Relaxed surfaces of NbSiSb (P4/nmm)

Miller indices refer to the conventional cell with roughly a = 3.6 Å, c = 8.2 Å. A slab's termination, or an adsorbate's site, needn't be the most stable one. Unless it was free, the lattice is the bulk crystal's, which may come from another functional.

A (100) slab (6 Nb, 6 Sb and 6 Si atoms), relaxed in r2SCAN:
18
Lattice="3.6553 0 0 0 8.2131 0 0 0 23.9184" pbc="T T F"
Sb 2.742 4.941 7.326
Nb 2.742 1.912 7.546
Si 0.914 0.1 7.57
Sb 0.914 3.22 9.165
Nb 0.914 6.209 9.221
Si 2.742 8.196 9.234
Nb 2.742 1.962 11.048
Sb 2.742 5.038 11.045
Si 0.914 -0.001 11.051
Si 2.742 0.001 12.868
Sb 0.914 3.175 12.873
Nb 0.914 6.251 12.87
Si 0.914 0.018 14.684
Nb 2.742 2.004 14.697
Sb 2.742 4.993 14.754
Si 2.742 8.113 16.348
Nb 0.914 6.301 16.372
Sb 0.914 3.273 16.592

A (100) slab with O added as an adsorbate (12 Nb, 1 O, 12 Sb and 12 Si atoms), relaxed in r2SCAN with the first 18 atoms held:
37
Lattice="7.3107 0 0 0 8.2131 0 0 0 23.9184" pbc="T T F"
Sb 2.742 4.941 6.076
Sb 6.397 4.941 6.076
Si 0.914 0.1 6.32
Si 4.569 0.1 6.32
Nb 2.742 1.912 6.296
Nb 6.397 1.912 6.296
Sb 0.914 3.22 7.915
Sb 4.569 3.22 7.915
Nb 0.914 6.209 7.971
Nb 4.569 6.209 7.971
Si 2.742 8.196 7.984
Si 6.397 8.196 7.984
Si 0.914 -0.001 9.801
Si 4.569 -0.001 9.801
Nb 2.742 1.962 9.798
Nb 6.397 1.962 9.798
Sb 2.742 5.038 9.795
Sb 6.397 5.038 9.795
Sb 0.885 3.183 11.622
Sb 4.598 3.183 11.622
Nb 0.91 6.241 11.621
Nb 4.573 6.241 11.621
Si 2.742 8.206 11.605
Si 6.397 8.198 11.612
Nb 2.742 2.03 13.398
Sb 2.742 4.977 13.432
Nb 6.397 1.985 13.473
Si 0.903 8.211 13.45
Si 4.58 8.211 13.45
Sb 6.397 5.068 13.685
Si 2.742 0.155 15.078
Si 6.397 8.1 15.216
Nb 1.215 6.301 15.327
Nb 4.268 6.301 15.327
Sb 0.901 3.127 15.396
Sb 4.582 3.127 15.396
O 2.742 5.88 16.486

A (100) slab with O added as an adsorbate (12 Nb, 1 O, 12 Sb and 12 Si atoms), relaxed in r2SCAN with the first 18 atoms held:
37
Lattice="7.3107 0 0 0 8.2131 0 0 0 23.9184" pbc="T T F"
Sb 2.742 4.941 6.076
Sb 6.397 4.941 6.076
Si 0.914 0.1 6.32
Si 4.569 0.1 6.32
Nb 2.742 1.912 6.296
Nb 6.397 1.912 6.296
Sb 0.914 3.22 7.915
Sb 4.569 3.22 7.915
Nb 0.914 6.209 7.971
Nb 4.569 6.209 7.971
Si 2.742 8.196 7.984
Si 6.397 8.196 7.984
Si 0.914 -0.001 9.801
Si 4.569 -0.001 9.801
Nb 2.742 1.962 9.798
Nb 6.397 1.962 9.798
Sb 2.742 5.038 9.795
Sb 6.397 5.038 9.795
Sb 0.914 3.185 11.65
Sb 4.569 3.201 11.634
Nb 0.914 6.235 11.595
Nb 4.569 6.235 11.648
Si 2.755 8.21 11.6
Si 6.384 8.21 11.6
Si 0.914 0.012 13.367
Si 4.569 0.034 13.403
Nb 2.73 1.984 13.431
Nb 6.409 1.984 13.432
Sb 2.707 4.986 13.593
Sb 6.432 4.986 13.593
Si 2.754 8.189 15.127
Si 6.385 8.189 15.127
Nb 4.57 6.372 15.155
Sb 4.569 3.256 15.388
Nb 0.914 6.282 15.416
Sb 0.916 2.01 15.797
O 0.916 5.697 17.031

A (100) slab (12 Nb, 12 Sb and 12 Si atoms), relaxed in r2SCAN with the first 18 atoms held:
36
Lattice="7.3107 0 0 0 8.2131 0 0 0 23.9184" pbc="T T F"
Sb 2.742 4.941 6.076
Sb 6.397 4.941 6.076
Si 0.914 0.1 6.32
Si 4.569 0.1 6.32
Nb 2.742 1.912 6.296
Nb 6.397 1.912 6.296
Sb 0.914 3.22 7.915
Sb 4.569 3.22 7.915
Nb 0.914 6.209 7.971
Nb 4.569 6.209 7.971
Si 2.742 8.196 7.984
Si 6.397 8.196 7.984
Si 0.914 -0.001 9.801
Si 4.569 -0.001 9.801
Nb 2.742 1.962 9.798
Nb 6.397 1.962 9.798
Sb 2.742 5.038 9.795
Sb 6.397 5.038 9.795
Si 2.742 0.003 11.616
Si 6.397 0.003 11.616
Sb 0.914 3.175 11.624
Sb 4.569 3.175 11.624
Nb 0.914 6.253 11.62
Nb 4.569 6.253 11.62
Si 0.914 0.02 13.433
Si 4.569 0.02 13.433
Nb 2.742 2.006 13.447
Nb 6.397 2.006 13.447
Sb 2.742 4.997 13.501
Sb 6.397 4.997 13.501
Nb 0.914 6.303 15.119
Nb 4.569 6.303 15.119
Si 2.742 8.116 15.097
Si 6.397 8.115 15.097
Sb 0.913 3.277 15.344
Sb 4.57 3.277 15.344
